Relaxed structures: P63/mmc Tl(0001) on Im-3m Ta(111)

7 cells of Tl(0001) on 4 of Ta(111), with [1-540] along [10-1]; the film is strained by +0.7% and +0.7% in the plane and −0.4% along its normal. The learned potential PET-MAD placed the film on the substrate, for up to three pairs of terminations. DFT then relaxed up to 6 Å on each side of the interface, with the rest of the substrate held and the rest of the film rigid, and the same atoms of each slab alone.

The interface (Ta52Tl35), relaxed in r2SCAN+rVV10:
87
Lattice="9.3169 0 0 -4.6585 8.0687 0 0 0 38.4" pbc="T T F"
Ta 0.004 0.003 7.161
Ta 4.663 0.003 7.161
Ta -2.325 4.038 7.161
Ta 2.334 4.038 7.161
Ta 2.335 1.345 7.903
Ta 6.994 1.345 7.903
Ta 0.006 5.379 7.903
Ta 4.665 5.379 7.903
Ta 0.008 2.689 8.646
Ta 4.666 2.689 8.646
Ta -2.321 6.723 8.646
Ta 2.337 6.723 8.646
Ta 0.004 0.003 9.758
Ta 4.662 0.003 9.758
Ta -2.325 4.037 9.758
Ta 2.333 4.037 9.758
Ta 2.332 1.346 10.658
Ta 6.99 1.346 10.658
Ta 0.002 5.38 10.658
Ta 4.661 5.38 10.658
Ta 0.001 2.69 11.619
Ta 4.66 2.69 11.619
Ta -2.328 6.725 11.619
Ta 2.33 6.725 11.619
Ta 0 0 12.574
Ta 4.659 0 12.574
Ta -2.329 4.034 12.574
Ta 2.329 4.034 12.574
Ta 2.301 1.361 13.515
Ta 6.957 1.365 13.513
Ta -0.027 5.397 13.525
Ta 4.631 5.399 13.518
Ta -0.033 2.718 14.447
Ta -2.369 6.749 14.443
Ta 2.29 6.75 14.449
Ta 4.61 2.721 14.493
Ta 4.613 0.033 15.383
Ta 9.268 0.03 15.37
Ta 2.292 4.068 15.397
Ta 6.944 4.057 15.38
Ta 2.286 1.404 16.37
Ta 6.902 1.396 16.364
Ta 4.603 5.395 16.378
Ta -0.053 5.416 16.47
Ta -0.057 2.68 17.291
Ta -2.418 6.779 17.287
Ta 2.306 6.791 17.309
Ta 4.596 2.732 17.424
Ta 9.274 0.031 18.063
Ta -2.275 4.124 18.059
Ta 2.162 4.141 18.077
Ta -0.068 7.981 18.06
Tl 6.823 1.441 19.346
Tl 2.397 1.429 19.378
Tl 4.571 5.283 19.387
Tl -0.008 3.407 20.217
Tl -1.767 6.296 20.19
Tl 1.524 6.428 20.206
Tl 4.584 8.037 21.015
Tl 4.672 2.666 21.33
Tl 1.67 1.626 22.937
Tl 2.144 4.908 22.85
Tl 5.415 5.746 22.925
Tl -0.704 7.234 22.931
Tl 6.943 0.518 22.999
Tl -1.343 3.687 22.963
Tl -0.007 0.071 25.712
Tl 3.321 1.224 25.712
Tl 6.648 2.377 25.712
Tl 0.659 3.529 25.712
Tl 3.986 4.682 25.712
Tl -2.003 5.835 25.712
Tl 1.324 6.987 25.712
Tl 7.313 0.45 28.45
Tl 1.324 1.603 28.45
Tl 4.651 2.756 28.45
Tl -1.338 3.908 28.45
Tl 1.989 5.061 28.45
Tl 5.317 6.213 28.45
Tl -0.673 7.366 28.45
Tl -0.007 0.067 31.244
Tl 3.32 1.22 31.244
Tl 6.648 2.372 31.244
Tl 0.658 3.525 31.244
Tl 3.986 4.678 31.244
Tl -2.004 5.83 31.244
Tl 1.324 6.983 31.244

The slab of Im-3m Ta(111) alone (Ta52), relaxed in r2SCAN+rVV10:
52
Lattice="9.3169 0 0 -4.6585 8.0687 0 0 0 24" pbc="T T F"
Ta 0.004 0.003 6.589
Ta 4.663 0.003 6.589
Ta -2.325 4.038 6.589
Ta 2.334 4.038 6.589
Ta 2.335 1.345 7.331
Ta 6.994 1.345 7.331
Ta 0.006 5.379 7.331
Ta 4.665 5.379 7.331
Ta 0.008 2.689 8.074
Ta 4.666 2.689 8.074
Ta -2.321 6.723 8.074
Ta 2.337 6.723 8.074
Ta 0.004 0.003 9.186
Ta 4.662 0.003 9.186
Ta -2.325 4.037 9.186
Ta 2.333 4.037 9.186
Ta 2.332 1.346 10.086
Ta 6.99 1.346 10.086
Ta 0.002 5.38 10.086
Ta 4.661 5.38 10.086
Ta 0.001 2.69 11.047
Ta 4.66 2.69 11.047
Ta -2.328 6.725 11.047
Ta 2.33 6.725 11.047
Ta 0 0 12.002
Ta 4.659 0 12.002
Ta -2.329 4.034 12.002
Ta 2.329 4.034 12.002
Ta 2.304 1.359 12.96
Ta 6.963 1.359 12.96
Ta -0.025 5.394 12.96
Ta 4.633 5.394 12.96
Ta -0.04 2.713 13.885
Ta 4.618 2.713 13.885
Ta -2.369 6.748 13.885
Ta 2.289 6.748 13.885
Ta 4.615 0.025 14.781
Ta 9.274 0.025 14.781
Ta 2.286 4.059 14.781
Ta 6.945 4.059 14.781
Ta 2.271 1.379 15.887
Ta 6.929 1.379 15.887
Ta -0.058 5.413 15.887
Ta 4.6 5.413 15.887
Ta -0.057 2.723 16.656
Ta 4.601 2.723 16.656
Ta -2.387 6.757 16.656
Ta 2.272 6.757 16.656
Ta 4.599 0.034 17.377
Ta 9.258 0.034 17.377
Ta 2.27 4.069 17.377
Ta 6.929 4.069 17.377

The strained slab of P63/mmc Tl(0001) alone (Tl35), relaxed in r2SCAN+rVV10:
35
Lattice="9.3169 0 0 -4.6585 8.0687 0 0 0 25.6" pbc="T T F"
Tl 9.059 0.211 7.325
Tl 3.07 1.363 7.325
Tl 6.397 2.516 7.325
Tl 0.408 3.669 7.325
Tl 3.735 4.821 7.325
Tl -2.255 5.974 7.325
Tl 1.073 7.127 7.325
Tl 7.251 0.436 10.089
Tl 1.262 1.589 10.089
Tl 4.589 2.741 10.089
Tl -1.4 3.894 10.089
Tl 1.927 5.047 10.089
Tl 5.255 6.2 10.089
Tl -0.735 7.352 10.089
Tl 9.177 0.087 12.8
Tl 3.187 1.24 12.8
Tl 6.515 2.393 12.8
Tl 0.525 3.545 12.8
Tl 3.853 4.698 12.8
Tl -2.137 5.851 12.8
Tl 1.191 7.003 12.8
Tl 7.18 0.466 15.537
Tl 1.19 1.619 15.537
Tl 4.518 2.772 15.537
Tl -1.472 3.924 15.537
Tl 1.856 5.077 15.537
Tl 5.183 6.23 15.537
Tl -0.806 7.382 15.537
Tl 9.176 0.083 18.331
Tl 3.186 1.236 18.331
Tl 6.514 2.388 18.331
Tl 0.524 3.541 18.331
Tl 3.852 4.694 18.331
Tl -2.138 5.846 18.331
Tl 1.19 6.999 18.331
